Relaxed crystal structures

CI4 (I-42m), relaxed in r2SCAN+D4:
{"group": "I-42m", "cell": {"a": 6.271, "c": 9.648}, "sites": [["C", "2a", 0, 0, 0], ["I", "8i", 0.1996, 0.1996, 0.1308]]}

Y2CI2 (P-3m1), relaxed in r2SCAN+D4:
{"group": "P-3m1", "cell": {"a": 3.863, "c": 10.568}, "sites": [["C", "1a", 0, 0, 0], ["Y", "2d", "1/3", "2/3", 0.1239], ["I", "2d", "2/3", "1/3", 0.3277]]}

Bi2CI2 (P-3m1), relaxed in r2SCAN+rVV10:
{"group": "P-3m1", "cell": {"a": 3.952, "c": 10.543}, "sites": [["C", "1a", 0, 0, 0], ["Bi", "2d", "1/3", "2/3", 0.1249], ["I", "2d", "2/3", "1/3", 0.3387]]}

YBiCI2 (P3m1), relaxed in r2SCAN+D4:
{"group": "P3m1", "cell": {"a": 3.897, "c": 10.586}, "sites": [["C", "1a", 0, 0, 0], ["Y", "1b", "1/3", "2/3", 0.1078], ["I", "1c", "2/3", "1/3", 0.3088], ["Bi", "1c", "2/3", "1/3", 0.8635], ["I", "1b", "1/3", "2/3", 0.6434]]}

BiCO2I3 (P4mm), relaxed in r2SCAN+D4:
{"group": "P4mm", "cell": {"a": 5.917, "c": 6.962}, "sites": [["Bi", "1a", 0, 0, 0.02], ["I", "1a", 0, 0, 0.4273], ["I", "2c", 0.5, 0, -0.0969], ["C", "1b", 0.5, 0.5, 0.4141], ["O", "1b", 0.5, 0.5, 0.5807], ["O", "1b", 0.5, 0.5, 0.2471]]}

BiCO2I3 (P4/mmm), relaxed in r2SCAN+D4:
{"group": "P4/mmm", "cell": {"a": 6.097, "c": 6.194}, "sites": [["Bi", "1a", 0, 0, 0], ["I", "1b", 0, 0, 0.5], ["I", "2f", 0, 0.5, 0], ["C", "1d", 0.5, 0.5, 0.5], ["O", "2h", 0.5, 0.5, 0.3126]]}

SbCO2I3 (R32), relaxed in r2SCAN+D4:
{"group": "R32", "cell": {"a": 8.24, "c": 10.995}, "sites": [["Sb", "3a", 0, 0, 0], ["I", "9e", 0.4707, 0, 0.5], ["C", "3b", 0, 0, 0.5], ["O", "6c", 0, 0, 0.3945]]}

SbCO2I3 (P4/mmm), relaxed in r2SCAN+rVV10:
{"group": "P4/mmm", "cell": {"a": 5.949, "c": 6.079}, "sites": [["Sb", "1a", 0, 0, 0], ["C", "1d", 0.5, 0.5, 0.5], ["O", "2h", 0.5, 0.5, 0.309], ["I", "1b", 0, 0, 0.5], ["I", "2f", 0, 0.5, 0]]}

BiCO2I3 (R32), relaxed in r2SCAN+rVV10:
{"group": "R32", "cell": {"a": 8.302, "c": 11.236}, "sites": [["Bi", "3a", 0, 0, 0], ["I", "9e", 0.4462, 0, 0.5], ["C", "3b", 0, 0, 0.5], ["O", "6c", 0, 0, 0.3967]]}

SbCOI3 (P4mm), relaxed in r2SCAN+D4:
{"group": "P4mm", "cell": {"a": 5.901, "c": 6.487}, "sites": [["Sb", "1a", 0, 0, 0], ["I", "1a", 0, 0, 0.4195], ["I", "2c", 0.5, 0, -0.0863], ["C", "1b", 0.5, 0.5, 0.3413], ["O", "1b", 0.5, 0.5, 0.515]]}

BiSbCI2 (P3m1), relaxed in r2SCAN+rVV10:
{"group": "P3m1", "cell": {"a": 3.91, "c": 10.424}, "sites": [["C", "1a", 0, 0, 0], ["Sb", "1b", "1/3", "2/3", 0.1155], ["I", "1c", "2/3", "1/3", 0.3254], ["Bi", "1c", "2/3", "1/3", 0.869], ["I", "1b", "1/3", "2/3", 0.6513]]}

SbC2H2I3 (P4/mmm), relaxed in r2SCAN+rVV10:
{"group": "P4/mmm", "cell": {"a": 5.994, "c": 5.97}, "sites": [["Sb", "1a", 0, 0, 0], ["C", "2h", 0.5, 0.5, 0.3996], ["H", "2h", 0.5, 0.5, 0.2218], ["I", "1b", 0, 0, 0.5], ["I", "2f", 0, 0.5, 0]]}

SbC2H2I3 (R-3m), relaxed in r2SCAN+D4:
{"group": "R-3m", "cell": {"a": 8.303, "c": 10.9}, "sites": [["Sb", "3a", 0, 0, 0], ["C", "6c", 0, 0, 0.445], ["H", "6c", 0, 0, 0.3477], ["I", "9d", 0.5, 0, 0.5]]}
